Relaxed crystal structures

Gd2AuBi4 (P-4m2), relaxed in r2SCAN:
{"group": "P-4m2", "cell": {"a": 4.587, "c": 9.688}, "sites": [["Gd", "2g", 0, 0.5, 0.2308], ["Au", "1a", 0, 0, 0], ["Bi", "1c", 0.5, 0.5, 0.5], ["Bi", "1d", 0, 0, 0.5], ["Bi", "2g", 0, 0.5, 0.8323]]}

Gd2AuGe6 (C2/m), relaxed in r2SCAN:
{"group": "C2/m", "cell": {"a": 8.191, "b": 8.413, "c": 10.978, "beta": 100.75}, "sites": [["Gd", "8j", 0.0866, 0.2484, 0.3397], ["Ge", "8j", 0.2786, 0.2162, 0.1127], ["Ge", "4i", 0.0649, 0, 0.1126], ["Ge", "4i", 0.4922, 0, 0.1125], ["Ge", "4i", 0.853, 0, 0.4475], ["Ge", "4i", 0.3634, 0, 0.4156], ["Au", "4i", 0.8035, 0, 0.2125]]}

GdTi3Bi4 (Fmmm), relaxed in r2SCAN:
{"group": "Fmmm", "cell": {"a": 5.891, "b": 10.348, "c": 24.978}, "sites": [["Gd", "8i", 0, 0, 0.304], ["Ti", "8i", 0, 0, 0.0923], ["Ti", "16j", 0.25, 0.25, 0.0954], ["Bi", "16m", 0, 0.1594, 0.1881], ["Bi", "8h", 0, 0.1695, 0], ["Bi", "8i", 0, 0, 0.4307]]}

GdBi6Te2 (P-3m1), relaxed in r2SCAN:
{"group": "P-3m1", "cell": {"a": 4.441, "c": 18.985}, "sites": [["Gd", "1a", 0, 0, 0], ["Te", "2d", "1/3", "2/3", 0.0929], ["Bi", "2d", "2/3", "1/3", 0.2293], ["Bi", "2c", 0, 0, 0.317], ["Bi", "2d", "1/3", "2/3", 0.4562]]}

GdAu2In7 (I4/mmm), relaxed in r2SCAN:
{"group": "I4/mmm", "cell": {"a": 4.709, "c": 21.751}, "sites": [["Gd", "2b", 0, 0, 0.5], ["Au", "4e", 0, 0, 0.3245], ["In", "2a", 0, 0, 0], ["In", "4d", 0, 0.5, 0.25], ["In", "8g", 0, 0.5, 0.1034]]}

K15Gd2Bi3 (P-3m1), relaxed in r2SCAN:
{"group": "P-3m1", "cell": {"a": 4.744, "c": 66.366}, "sites": [["Bi", "1a", 0, 0, 0], ["Gd", "2d", "1/3", "2/3", 0.027], ["Bi", "2d", "2/3", "1/3", 0.051], ["K", "2c", 0, 0, 0.0822], ["K", "2d", "1/3", "2/3", 0.1465], ["K", "2d", "2/3", "1/3", 0.2051], ["K", "2c", 0, 0, 0.2643], ["K", "2d", "1/3", "2/3", 0.3231], ["K", "2d", "2/3", "1/3", 0.3822], ["K", "2d", "1/3", "2/3", 0.441], ["K", "1b", 0, 0, 0.5]]}

K8GdBi (P4/nmm), relaxed in r2SCAN:
{"group": "P4/nmm", "origin": 2, "cell": {"a": 4.514, "c": 64.708}, "sites": [["Gd", "2c", 0.25, 0.25, 0.0211], ["Bi", "2c", 0.75, 0.75, 0.0277], ["K", "2c", 0.75, 0.75, 0.0811], ["K", "2c", 0.25, 0.25, 0.137], ["K", "2c", 0.75, 0.75, 0.1933], ["K", "2c", 0.25, 0.25, 0.2491], ["K", "2c", 0.75, 0.75, 0.3046], ["K", "2c", 0.25, 0.25, 0.3607], ["K", "2c", 0.75, 0.75, 0.4163], ["K", "2c", 0.25, 0.25, 0.4719]]}
